Relaxed surfaces of Li4MoO5 (C2/c)

Miller indices refer to the conventional cell with roughly a = 8.9 Å, b = 5.9 Å, c = 7.9 Å, beta = 98.6°. A slab's termination, or an adsorbate's site, needn't be the most stable one. Unless it was free, the lattice is the bulk crystal's, which may come from another functional.

A (111) slab (24 Li, 6 Mo and 30 O atoms), relaxed in r2SCAN+U:
60
Lattice="5.3117 0 0 2.2208 9.5643 0 0 0 26.6688" pbc="T T F"
Li 2.208 5.385 7.451
O 3.502 4.058 7.795
O 3.088 6.92 7.975
Li 5.109 2.977 8.193
Li 4.636 5.56 8.423
O 1.392 1.821 8.537
O 6.331 4.458 8.563
Mo 2.444 3.184 9.019
Li 3.141 0.3 9.106
O 3.914 2.043 9.386
O 6.866 8.693 9.407
Mo 2.989 7.531 9.653
Li 0.28 0.778 9.808
O 4.474 6.343 10.122
O 4.055 8.945 10.142
Li 6.065 5.142 10.48
O 2.393 3.72 10.744
Li 5.663 7.753 10.678
O 2.004 6.608 10.91
Li 4.06 2.546 11.295
Li 3.471 5.334 11.412
O 5.54 1.242 11.762
O 5.085 4.125 11.928
Li 1.876 0.062 12.036
Li 1.472 2.746 12.236
O 5.73 8.492 12.539
O 3.073 1.525 12.625
Li 2.036 7.052 12.886
Mo 4.534 0.349 13.008
O 3.609 5.813 13.326
O 2.917 8.761 13.343
Mo 5.083 4.661 13.661
Li 4.49 7.522 13.782
O 1.232 3.484 14.044
O 6.107 6.082 14.129
Li 2.833 2.264 14.433
Li 2.429 4.947 14.633
O 4.532 0.885 14.741
O 4.077 3.767 14.907
Li 3.055 9.24 15.257
Li 5.557 2.464 15.374
O 4.522 7.966 15.759
O 1.912 1.29 15.925
Li 6.175 6.821 15.991
Li 5.773 9.432 16.189
O 2.471 5.629 16.527
O 2.052 8.231 16.546
Li 4.025 4.232 16.861
Mo 3.537 7.043 17.016
O 5.703 2.967 17.283
O 4.972 5.881 17.261
Mo 1.861 1.826 17.65
Li 1.165 4.71 17.563
O 3.286 0.552 18.106
O 2.913 3.189 18.132
Li 7.202 9.014 18.246
Li 4.508 2.033 18.476
O 3.438 7.654 18.693
O 0.803 0.952 18.874
Li 4.319 9.189 19.218

A (001) slab (16 Li, 4 Mo and 20 O atoms), relaxed in r2SCAN+U:
40
Lattice="5.3117 0 0 2.0974 4.88 0 0 0 29.2938" pbc="T T F"
O 1.853 3.544 7.42
Li 3.797 0.055 7.523
Li 5.606 2.509 8.192
O 4.442 4.019 8.158
O 3.958 1.536 8.67
Mo 2.934 3.105 8.765
Li 2.431 0.402 9.644
O 1.518 2.065 9.574
O 2.9 4.181 10.237
Li 5.18 1.039 10.312
Li 6.573 3.148 11.182
O 3.496 0.028 11.255
O 4.952 2.113 11.948
Li 3.969 3.814 11.902
Mo 3.498 1.135 12.698
O 2.493 2.664 12.708
O 2.02 0.18 13.432
Li 0.845 1.761 13.481
O 4.515 0.705 14.137
Li 2.536 4.013 14.203
Li 4.984 4.438 15.09
O 6.219 2.866 15.157
Li 4.577 1.81 15.813
O 3.402 3.391 15.862
O 2.929 0.908 16.586
Mo 1.925 2.437 16.596
O 5.782 1.459 17.346
Li 3.551 4.637 17.392
O 1.926 3.543 18.039
Li 4.161 0.423 18.112
Li 5.554 2.532 18.982
O 4.619 4.271 19.056
Li 2.991 3.17 19.649
O 3.904 1.506 19.72
Mo 2.488 0.467 20.529
O 1.464 2.035 20.624
Li 5.128 1.063 21.102
O 3.078 4.433 21.136
Li 1.626 3.517 21.771
O 3.569 0.027 21.874

A (100) slab (24 Li, 6 Mo and 30 O atoms), relaxed in r2SCAN+U:
60
Lattice="5.8435 0 0 0 7.8907 0 0 0 26.8135" pbc="T T F"
O 3.782 1.844 7.535
Li 1.95 1.89 7.497
O 2.062 5.789 7.535
Li 3.893 5.836 7.497
O 0.973 3.356 8.122
O 4.87 7.301 8.122
Li 4.906 3.147 8.312
Li 0.938 7.093 8.312
O 2.032 0.646 8.969
Mo 3.909 0.683 8.961
Mo 1.934 4.628 8.961
O 3.812 4.591 8.969
O 4.875 1.953 9.866
O 0.968 5.899 9.866
Li 1 1.998 10.092
Li 4.843 5.944 10.092
O 1.999 3.606 10.604
O 3.845 7.551 10.604
Li 3.917 3.525 10.755
Li 1.926 7.47 10.755
Li 4.832 1.02 11.65
Li 1.011 4.965 11.65
O 0.972 0.969 11.787
O 4.871 4.914 11.787
Li 1.97 2.551 12.419
Li 3.874 6.496 12.419
O 3.951 2.58 12.581
O 1.892 6.526 12.581
O 0.856 3.912 13.407
Mo 4.868 3.912 13.407
Mo 0.975 7.857 13.407
O 4.988 7.857 13.407
O 1.892 1.298 14.233
O 3.951 5.243 14.233
Li 3.874 1.328 14.395
Li 1.97 5.273 14.395
O 4.871 2.909 15.027
O 0.972 6.854 15.027
Li 1.011 2.858 15.164
Li 4.832 6.804 15.164
Li 1.926 0.353 16.058
Li 3.917 4.299 16.058
O 3.845 0.272 16.21
O 1.999 4.218 16.21
Li 4.843 1.88 16.721
Li 1 5.825 16.721
O 0.968 1.925 16.948
O 4.875 5.87 16.948
O 3.812 3.232 17.844
O 2.032 7.178 17.844
Mo 1.934 3.195 17.852
Mo 3.909 7.141 17.852
Li 0.938 0.731 18.502
Li 4.906 4.676 18.502
O 4.87 0.522 18.691
O 0.973 4.468 18.691
O 2.062 2.034 19.278
Li 3.893 1.988 19.316
Li 1.95 5.933 19.316
O 3.782 5.98 19.278

A (010) slab (32 Li, 8 Mo and 40 O atoms), relaxed in r2SCAN+U:
80
Lattice="7.8907 0 0 1.3375 8.7704 0 0 0 27.9812" pbc="T T F"
O 5.918 0 7.34
Mo 5.918 0 9.038
Li 3.201 1.928 9.135
Li 2.081 6.842 9.135
O 4.012 3.646 9.154
O 1.271 5.125 9.154
O 6.84 1.651 9.314
Li 7.902 3.283 9.253
Li 5.272 5.487 9.253
O 6.333 7.12 9.314
O 4.412 0.801 9.905
O 8.762 7.969 9.905
O 1.719 2.679 10.047
O 3.564 6.092 10.047
Li 5.469 2.641 10.084
Mo 2.641 4.385 10.056
Li 7.705 6.129 10.084
O 6.587 4.385 10.238
Li 0.383 0.982 10.25
Li 4.899 7.788 10.25
O 2.641 4.385 11.884
Li 4.515 1.003 11.956
O 5.575 2.765 12.044
O 7.599 6.005 12.044
Li 8.658 7.768 11.956
O 0.635 0.826 12.141
Li 1.596 2.631 12.055
Mo 6.587 4.385 12.058
Li 3.687 6.139 12.055
O 4.648 7.945 12.141
O 2.965 1.625 13.036
Li 6.971 1.74 12.983
Li 4.012 3.385 13.028
O 7.925 3.551 12.96
O 5.248 5.219 12.96
Li 1.27 5.386 13.028
Li 6.203 7.03 12.983
O 2.318 7.146 13.036
Mo 1.973 0 13.059
O 5.918 0 13.101
O 1.973 0 14.88
Mo 5.918 0 14.922
O 6.91 1.625 14.945
O 6.263 7.146 14.945
Li 3.026 1.74 14.999
Li 7.958 3.385 14.953
O 3.98 3.551 15.021
O 1.303 5.219 15.021
Li 5.216 5.386 14.953
Li 2.257 7.03 14.999
O 4.58 0.826 15.84
O 8.593 7.945 15.84
Li 5.541 2.631 15.926
O 1.63 2.765 15.937
Mo 2.641 4.385 15.923
O 3.653 6.005 15.937
Li 7.632 6.139 15.926
Li 0.57 1.003 16.025
Li 4.713 7.768 16.025
O 6.587 4.385 16.097
Li 4.329 0.982 17.731
O 2.641 4.385 17.743
Li 8.845 7.788 17.731
Li 1.523 2.641 17.897
O 5.664 2.679 17.935
Mo 6.587 4.385 17.925
Li 3.759 6.129 17.897
O 7.51 6.092 17.935
O 0.467 0.801 18.076
O 4.816 7.969 18.076
O 2.895 1.651 18.667
Li 3.956 3.283 18.729
Li 1.326 5.487 18.729
O 2.388 7.12 18.667
Li 7.147 1.928 18.846
O 7.957 3.646 18.827
O 5.216 5.125 18.827
Li 6.027 6.842 18.846
Mo 1.973 0 18.943
O 1.973 0 20.641
